Relaxed structures: Fm-3m ScS(100) on I41/amd WB(001)

9 cells of ScS(100) on 13 of WB(001), with [01-1] along [2-30]; the film is strained by +2.0% and +2.0% in the plane and −0.4% along its normal. The learned potential PET-MAD placed the film on the substrate, for up to three pairs of terminations. DFT then relaxed up to 6 Å on each side of the interface, with the rest of the substrate held and the rest of the film rigid, and the same atoms of each slab alone.

The interface (78 B, 45 S, 45 Sc and 78 W atoms), relaxed in r2SCAN+rVV10:
246
Lattice="-9.3701 -6.2467 0 6.2467 -9.3701 0 0 0 38.4" pbc="T T F"
B -4.686 -12.495 6.949
B -1.562 -12.495 6.949
B -4.686 -9.372 6.949
B -1.562 -9.372 6.949
B 1.561 -9.372 6.949
B 4.684 -9.372 6.949
B -7.809 -6.248 6.949
B -4.686 -6.248 6.949
B -1.562 -6.248 6.949
B 1.561 -6.248 6.949
B -4.686 -3.125 6.949
B -1.562 -3.125 6.949
B 1.561 -3.125 6.949
W -3.124 -14.058 7.435
W -3.124 -10.934 7.435
W -0.001 -10.934 7.435
W 3.123 -10.934 7.435
W -6.247 -7.811 7.435
W -3.124 -7.811 7.435
W -0.001 -7.811 7.435
W 3.123 -7.811 7.435
W -6.247 -4.688 7.435
W -3.124 -4.688 7.435
W -0.001 -4.688 7.435
W 3.123 -4.688 7.435
W -0.001 -1.564 7.435
W -4.686 -12.496 9.254
W -1.563 -12.496 9.254
W -4.686 -9.373 9.254
W -1.563 -9.373 9.254
W 1.561 -9.373 9.254
W 4.684 -9.373 9.254
W -7.809 -6.249 9.254
W -4.686 -6.249 9.254
W -1.563 -6.249 9.254
W 1.561 -6.249 9.254
W -4.686 -3.126 9.254
W -1.563 -3.126 9.254
W 1.561 -3.126 9.254
B -3.126 -14.057 9.887
B -3.126 -10.933 9.887
B -0.002 -10.933 9.887
B 3.121 -10.933 9.887
B -6.249 -7.81 9.887
B -3.126 -7.81 9.887
B -0.002 -7.81 9.887
B 3.121 -7.81 9.887
B -6.249 -4.687 9.887
B -3.126 -4.687 9.887
B -0.002 -4.687 9.887
B 3.121 -4.687 9.887
B -0.002 -1.563 9.887
B -1.563 -14.056 10.974
B -4.686 -10.933 10.974
B -1.563 -10.933 10.974
B 1.561 -10.933 10.974
B -7.809 -7.81 10.974
B -4.686 -7.81 10.974
B -1.563 -7.81 10.974
B 1.561 -7.81 10.974
B 4.684 -7.81 10.974
B -4.686 -4.686 10.974
B -1.563 -4.686 10.974
B 1.561 -4.686 10.974
B -1.563 -1.563 10.974
W -3.125 -12.495 11.67
W -0.002 -12.495 11.67
W -6.249 -9.371 11.67
W -3.125 -9.371 11.67
W -0.002 -9.371 11.67
W 3.121 -9.371 11.67
W -6.249 -6.248 11.67
W -3.125 -6.248 11.67
W -0.002 -6.248 11.67
W 3.121 -6.248 11.67
W -3.125 -3.124 11.67
W -0.002 -3.124 11.67
W -0.002 -0.001 11.67
W -1.563 -14.057 13.449
W -4.684 -10.93 13.441
W -1.565 -10.934 13.439
W 1.561 -10.937 13.438
W -7.811 -7.808 13.442
W -4.685 -7.808 13.444
W -1.566 -7.813 13.444
W 1.557 -7.802 13.439
W 4.69 -7.809 13.436
W -4.687 -4.689 13.448
W -1.564 -4.688 13.437
W 1.558 -4.69 13.447
W -1.56 -1.561 13.445
B -3.121 -12.49 14.14
B -6.245 -9.373 14.138
B -0.007 -9.373 14.133
B 3.129 -9.369 14.137
B -0.001 -6.248 14.149
B 3.118 -6.246 14.145
B -3.127 -3.125 14.14
B -0.002 -3.125 14.15
B 0.002 -0.001 14.149
B 0.002 -12.496 14.155
B -3.128 -9.372 14.155
B -3.13 -6.253 14.151
B -6.249 -6.248 14.155
B -3.122 -14.053 15.216
B -3.13 -10.93 15.226
B 0.005 -10.933 15.215
B 3.126 -10.931 15.219
B -6.25 -7.809 15.21
B -3.125 -7.813 15.233
B -0.002 -7.814 15.217
B 3.124 -7.808 15.211
B -6.248 -4.686 15.231
B -3.126 -4.694 15.213
B -0.005 -4.685 15.226
B 3.121 -4.684 15.224
B -0.005 -1.565 15.226
W -4.688 -12.505 15.848
W 1.559 -9.364 15.838
W -1.564 -12.478 15.871
W -4.702 -9.352 15.874
W -1.557 -9.387 15.871
W 4.696 -9.356 15.874
W -7.815 -6.258 15.881
W -4.694 -6.26 15.89
W 1.551 -6.252 15.892
W -1.559 -6.243 15.857
W -4.666 -3.133 15.878
W -1.584 -3.134 15.861
W 1.576 -3.121 15.862
W -3.122 -14.034 17.715
W -3.123 -10.935 17.729
W 0.009 -10.92 17.717
W 3.114 -10.935 17.716
W -3.13 -7.823 17.73
W 0.011 -7.809 17.716
W 3.119 -7.814 17.725
W -6.238 -4.677 17.71
W -3.115 -4.711 17.739
W 0.006 -4.694 17.721
W 3.119 -4.701 17.719
W -0.02 -1.548 17.717
W -6.273 -7.807 17.775
B -4.683 -12.483 18.08
B 1.572 -9.379 18.054
B -1.562 -6.274 18.097
B 1.532 -3.124 18.118
B -1.541 -12.473 18.18
B -4.707 -9.376 18.192
B -1.555 -9.396 18.214
B 4.7 -9.344 18.243
B -4.692 -6.261 18.225
B -7.822 -6.217 18.185
B -4.658 -3.139 18.228
B -1.568 -3.131 18.151
B 1.539 -6.251 18.331
Sc -1.745 -11.081 20.296
Sc 1.392 -8.878 20.306
Sc 4.307 -6.926 20.304
Sc -0.663 -6.03 20.281
Sc 2.237 -3.898 20.302
Sc -2.836 -2.726 20.3
Sc 0.252 -0.558 20.319
Sc -3.935 -8.037 20.358
Sc -5.846 -4.855 20.362
S -6.497 -7.488 20.905
S -2.334 -13.664 21.034
S -3.292 -5.354 20.98
S 0.821 -11.585 21.061
S -4.412 -10.6 21.091
S 3.919 -9.516 21.123
S -1.283 -8.515 21.118
S -0.265 -3.262 21.099
S 1.831 -6.398 21.171
S -3.889 -7.949 23.54
S -5.974 -4.847 23.529
Sc -2.334 -13.698 23.575
Sc 0.786 -11.608 23.584
S -1.804 -11.092 23.567
Sc -4.396 -10.56 23.581
Sc 3.927 -9.533 23.612
S 1.319 -9.005 23.575
Sc -1.291 -8.481 23.602
Sc -6.481 -7.45 23.564
S 4.442 -6.921 23.574
S -0.77 -5.878 23.572
Sc -3.368 -5.345 23.567
S 2.364 -3.792 23.561
Sc -0.241 -3.27 23.577
S -2.852 -2.756 23.565
S 0.292 -0.674 23.551
Sc 1.838 -6.393 23.653
S -2.325 -13.689 26.177
S 0.798 -11.607 26.177
Sc -1.804 -11.086 26.177
S -4.407 -10.565 26.177
S 3.922 -9.524 26.177
Sc 1.319 -9.004 26.177
S -1.284 -8.483 26.177
Sc -3.887 -7.963 26.177
S -6.489 -7.442 26.177
Sc 4.442 -6.921 26.177
S 1.839 -6.401 26.177
Sc -0.763 -5.88 26.177
S -3.366 -5.36 26.177
Sc -5.969 -4.839 26.177
Sc 2.36 -3.798 26.177
S -0.243 -3.278 26.177
Sc -2.846 -2.757 26.177
Sc 0.278 -0.675 26.177
S -1.805 -11.09 28.71
S 1.318 -9.008 28.71
S -3.887 -7.967 28.71
S 4.442 -6.926 28.71
S -0.764 -5.885 28.71
S -5.97 -4.843 28.71
S 2.359 -3.802 28.71
S -2.846 -2.761 28.71
S 0.277 -0.679 28.71
Sc -2.323 -13.691 28.782
Sc 0.801 -11.609 28.782
Sc -4.405 -10.568 28.782
Sc 3.924 -9.527 28.782
Sc -1.282 -8.486 28.782
Sc -6.487 -7.445 28.782
Sc 1.842 -6.404 28.782
Sc -3.364 -5.362 28.782
Sc -0.24 -3.28 28.782
Sc -1.803 -11.088 31.166
Sc 1.321 -9.006 31.166
Sc -3.885 -7.965 31.166
Sc 4.444 -6.924 31.166
Sc -0.761 -5.882 31.166
Sc -5.967 -4.841 31.166
Sc 2.362 -3.8 31.166
Sc -2.844 -2.759 31.166
Sc 0.28 -0.677 31.166
S -2.323 -13.691 31.447
S 0.8 -11.609 31.447
S -4.406 -10.568 31.447
S 3.923 -9.527 31.447
S -1.282 -8.486 31.447
S -6.488 -7.444 31.447
S 1.841 -6.403 31.447
S -3.365 -5.362 31.447
S -0.241 -3.28 31.447

The strained slab of Fm-3m ScS(100) alone (45 S and 45 Sc atoms), relaxed in r2SCAN+rVV10:
90
Lattice="-9.3701 -6.2467 0 6.2467 -9.3701 0 0 0 24" pbc="T T F"
S -2.321 -13.688 6.692
S 0.802 -11.606 6.692
S -4.403 -10.565 6.692
S 3.925 -9.524 6.692
S -1.28 -8.483 6.692
S -6.486 -7.442 6.692
S 1.843 -6.401 6.692
S -3.362 -5.359 6.692
S -0.239 -3.277 6.692
Sc -1.801 -11.085 7.015
Sc 1.323 -9.003 7.015
Sc -3.883 -7.962 7.015
Sc 4.446 -6.921 7.015
Sc -0.759 -5.88 7.015
Sc -5.965 -4.838 7.015
Sc 2.364 -3.798 7.015
Sc -2.842 -2.756 7.015
Sc 0.281 -0.674 7.015
Sc -2.321 -13.688 9.363
Sc 0.802 -11.607 9.363
Sc -4.403 -10.565 9.363
Sc 3.926 -9.524 9.363
Sc -1.28 -8.482 9.363
Sc -6.485 -7.441 9.363
Sc 1.843 -6.4 9.363
Sc -3.363 -5.359 9.363
Sc -0.239 -3.277 9.363
S -1.801 -11.085 9.47
S 1.323 -9.003 9.47
S -3.883 -7.962 9.47
S 4.446 -6.921 9.47
S -0.76 -5.88 9.47
S -5.965 -4.839 9.47
S 2.364 -3.797 9.47
S -2.842 -2.756 9.47
S 0.282 -0.674 9.47
S -2.321 -13.685 12.005
S 0.802 -11.603 12.005
Sc -1.801 -11.083 12.005
S -4.403 -10.562 12.005
S 3.926 -9.521 12.005
Sc 1.323 -9 12.005
S -1.28 -8.48 12.005
Sc -3.883 -7.959 12.005
S -6.486 -7.439 12.005
Sc 4.446 -6.918 12.005
S 1.843 -6.397 12.005
Sc -0.759 -5.877 12.005
S -3.362 -5.356 12.005
Sc -5.965 -4.836 12.005
Sc 2.364 -3.795 12.005
S -0.239 -3.274 12.005
Sc -2.842 -2.754 12.005
Sc 0.282 -0.671 12.005
S -1.801 -11.087 14.538
S 1.322 -9.005 14.538
S -3.883 -7.963 14.538
S 4.446 -6.922 14.538
S -0.76 -5.881 14.538
S -5.966 -4.84 14.538
S 2.363 -3.799 14.538
S -2.842 -2.758 14.538
S 0.281 -0.676 14.538
Sc -2.319 -13.688 14.61
Sc 0.805 -11.606 14.61
Sc -4.401 -10.565 14.61
Sc 3.928 -9.524 14.61
Sc -1.278 -8.482 14.61
Sc -6.483 -7.441 14.61
Sc 1.846 -6.4 14.61
Sc -3.36 -5.359 14.61
Sc -0.237 -3.277 14.61
Sc -1.799 -11.085 16.993
Sc 1.325 -9.002 16.993
Sc -3.881 -7.961 16.993
Sc 4.448 -6.92 16.993
Sc -0.758 -5.879 16.993
Sc -5.963 -4.838 16.993
Sc 2.366 -3.797 16.993
Sc -2.84 -2.756 16.993
Sc 0.284 -0.673 16.993
S -2.32 -13.688 17.274
S 0.804 -11.606 17.274
S -4.402 -10.565 17.274
S 3.927 -9.523 17.274
S -1.278 -8.482 17.274
S -6.484 -7.441 17.274
S 1.845 -6.4 17.274
S -3.361 -5.359 17.274
S -0.237 -3.277 17.274
